Relaxed structures: Pm-3m RbHgF3(110) on Pm-3m LaAlO3(110)

2 cells of RbHgF3(110) on 3 of LaAlO3(110), with [1-10] along [1-11]; the film is strained by +2.1% and +2.1% in the plane and −2.5% along its normal. The learned potential PET-MAD placed the film on the substrate, for up to three pairs of terminations. DFT then relaxed up to 6 Å on each side of the interface, with the rest of the substrate held and the rest of the film rigid, and the same atoms of each slab alone.

The interface (21 Al, 42 F, 14 Hg, 21 La, 63 O and 14 Rb atoms), relaxed in r2SCAN+rVV10:
175
Lattice="3.7748 5.3384 0 -7.5497 5.3384 0 0 0 53.76" pbc="T T F"
O -5.662 4.324 6.88
O -1.887 4.324 6.88
O 1.888 4.324 6.88
O 0.001 2.528 7.78
La -3.774 5.275 7.845
La 0.001 5.275 7.845
O -3.774 7.867 7.78
O 0.001 7.867 7.78
La -3.774 10.614 7.845
Al -1.886 2.825 7.954
Al 1.889 2.824 7.954
Al -1.886 8.163 7.954
O -5.661 6.617 9.088
O -1.886 6.617 9.088
O 1.889 6.617 9.088
O -1.887 3.895 9.406
O 1.887 3.895 9.406
O -1.887 9.234 9.406
O 0 0.019 10.564
La -0.002 2.647 10.59
Al -5.661 5.342 10.563
Al -1.886 5.342 10.563
Al 1.888 5.342 10.563
O -3.774 5.357 10.564
O 0 5.357 10.564
La -3.777 7.986 10.59
La -0.002 7.985 10.59
O -1.887 1.38 11.858
O -5.662 6.718 11.858
O -1.887 6.718 11.858
O -5.66 4.064 11.972
O -1.885 4.064 11.972
O 1.889 4.064 11.972
La 0 0 13.24
O -3.775 2.669 13.24
Al -1.887 2.669 13.24
O 0 2.669 13.24
Al 1.887 2.669 13.24
La -3.775 5.338 13.24
La 0 5.338 13.24
O -3.775 8.008 13.24
Al -1.887 8.008 13.24
O -1.887 1.335 14.575
O -5.662 4.004 14.575
O -1.887 4.004 14.575
O 1.887 4.004 14.575
O -5.662 6.673 14.575
O -1.887 6.673 14.575
O 0 0 15.909
La -3.775 2.669 15.909
La 0 2.669 15.909
Al -5.662 5.338 15.909
O -3.775 5.338 15.909
Al -1.887 5.338 15.909
O 0 5.338 15.909
Al 1.887 5.338 15.909
La -3.775 8.008 15.909
O -1.887 1.335 17.244
O -5.662 4.004 17.244
O -1.887 4.004 17.244
O 1.887 4.004 17.244
O -5.662 6.673 17.244
O -1.887 6.673 17.244
La 0 0 18.578
O -3.775 2.669 18.578
Al -1.887 2.669 18.578
O 0 2.669 18.578
Al 1.887 2.669 18.578
La -3.775 5.338 18.578
La 0 5.338 18.578
O -3.775 8.008 18.578
Al -1.887 8.008 18.578
O -5.668 4.061 19.848
O -1.87 1.345 19.904
O -1.888 4.02 19.909
O 1.891 4.013 19.911
O -5.663 6.699 19.97
O -1.909 6.708 19.957
La -0.037 2.656 21.232
O 0 5.358 21.214
Al 1.871 5.357 21.226
La -3.749 7.965 21.24
O -0.018 0.021 21.273
La -3.778 2.695 21.283
Al -5.657 5.317 21.26
O -3.767 5.328 21.289
Al -1.886 5.34 21.278
O -1.962 9.216 22.411
O -1.761 3.981 22.571
O 1.83 4.033 22.585
O 1.832 6.679 22.579
O -5.671 6.562 22.736
O -1.826 6.61 22.689
Al 1.867 2.733 23.808
O -3.755 2.773 23.835
O -3.815 7.914 23.846
O 0.028 2.497 23.923
Al -1.872 2.704 23.924
La -0.046 5.389 23.878
Al -1.887 8.127 23.915
La -3.798 10.61 23.867
La -3.771 5.358 24.155
O -5.775 4.364 24.922
O -1.797 4.165 25.13
F 1.812 6.64 25.143
O 1.897 3.823 25.306
F -1.748 6.894 25.279
F -4.043 5.928 26.568
Hg 1.659 2.489 26.835
Hg -1.802 4.811 27.084
Rb -1.826 8.827 27.426
Rb 1.991 6.059 27.657
F 0.214 4.072 28.017
F -6.499 6.452 28.337
F -2.962 3.157 28.542
F -4.378 8.886 28.593
F -1.628 6.163 28.77
Rb -4.011 6.229 30.197
Hg -0.132 7.417 30.19
Hg -3.78 10.194 30.201
F 1.92 6.237 30.445
F -1.797 9.054 30.387
Rb -0.234 3.4 30.489
F -2.917 3.49 31.754
F -6.692 6.159 31.754
F -1.03 6.159 31.754
F -4.805 8.828 31.754
F -0.086 3.49 33.316
Hg -1.974 4.824 33.316
F -3.861 6.159 33.316
Rb 1.801 6.159 33.316
Hg -5.749 7.494 33.316
Rb -1.974 8.828 33.316
F -2.917 3.49 34.878
F -6.692 6.159 34.878
F -1.03 6.159 34.878
F -4.805 8.828 34.878
Rb -0.086 3.49 36.439
Rb -3.861 6.159 36.439
F 1.801 6.159 36.439
Hg -0.086 7.493 36.439
F -1.974 8.828 36.439
Hg -3.861 10.163 36.439
F -2.917 3.49 38.001
F -6.692 6.159 38.001
F -1.03 6.159 38.001
F -4.805 8.828 38.001
F -0.086 3.49 39.563
Hg -1.974 4.824 39.563
F -3.861 6.159 39.563
Rb 1.801 6.159 39.563
Hg -5.749 7.494 39.563
Rb -1.974 8.828 39.563
F -2.917 3.49 41.125
F -6.692 6.159 41.125
F -1.03 6.159 41.125
F -4.805 8.828 41.125
Rb -0.136 3.434 42.49
Rb -3.91 6.104 42.49
F 1.685 5.997 42.607
F -2.089 8.667 42.607
Hg -0.113 7.462 42.733
Hg -3.888 10.132 42.733
F -2.801 3.659 43.911
F -6.576 6.328 43.911
F -0.716 6.603 44.881
F -4.491 9.272 44.881
F 0.062 3.7 45.256
F -3.713 6.369 45.256
Rb -1.638 1.301 45.612
Rb -5.413 3.97 45.612
Hg -1.845 5.011 45.725
Hg -5.62 7.68 45.725
F -2.855 3.588 46.838
F -6.629 6.257 46.838

The strained slab of Pm-3m RbHgF3(110) alone (42 F, 14 Hg and 14 Rb atoms), relaxed in r2SCAN+rVV10:
70
Lattice="3.7748 5.3384 0 -7.5497 5.3384 0 0 0 34.56" pbc="T T F"
F -2.853 3.609 6.899
F -6.628 6.277 6.898
Hg -1.851 5.021 8.029
Hg -5.626 7.691 8.029
Rb -1.647 1.31 8.106
Rb -5.421 3.979 8.107
F 0.053 3.711 8.478
F -3.722 6.381 8.478
F -0.719 6.622 8.865
F -4.494 9.291 8.865
F -2.8 3.675 9.81
F -6.575 6.345 9.81
Hg -0.112 7.479 10.995
Hg -3.887 10.149 10.995
F 1.702 6.041 11.107
F -2.073 8.71 11.107
Rb -0.151 3.422 11.227
Rb -3.926 6.092 11.227
F -2.917 3.511 12.592
F -6.692 6.18 12.592
F -1.03 6.18 12.592
F -4.805 8.849 12.592
F -0.086 3.511 14.154
Hg -1.974 4.845 14.154
F -3.861 6.18 14.154
Rb 1.801 6.18 14.154
Hg -5.748 7.514 14.154
Rb -1.974 8.849 14.154
F -2.917 3.511 15.716
F -6.692 6.18 15.716
F -1.03 6.18 15.716
F -4.805 8.849 15.716
Rb -0.086 3.511 17.278
Rb -3.861 6.18 17.278
F 1.801 6.18 17.278
Hg -0.086 7.514 17.278
F -1.974 8.849 17.278
Hg -3.861 10.184 17.278
F -2.917 3.511 18.84
F -6.692 6.18 18.84
F -1.03 6.18 18.84
F -4.805 8.849 18.84
F -0.086 3.511 20.402
Hg -1.974 4.845 20.402
F -3.861 6.18 20.402
Rb 1.801 6.18 20.402
Hg -5.748 7.514 20.402
Rb -1.974 8.849 20.402
F -2.917 3.511 21.964
F -6.692 6.18 21.964
F -1.03 6.18 21.964
F -4.805 8.849 21.964
Rb -0.135 3.455 23.328
Rb -3.91 6.125 23.328
F 1.686 6.018 23.446
F -2.089 8.688 23.446
Hg -0.113 7.483 23.571
Hg -3.888 10.152 23.571
F -2.801 3.679 24.75
F -6.575 6.349 24.75
F -0.716 6.624 25.72
F -4.491 9.293 25.72
F 0.062 3.721 26.095
F -3.713 6.39 26.095
Rb -1.637 1.322 26.451
Rb -5.412 3.991 26.451
Hg -1.845 5.032 26.564
Hg -5.619 7.701 26.564
F -2.854 3.609 27.677
F -6.629 6.278 27.677
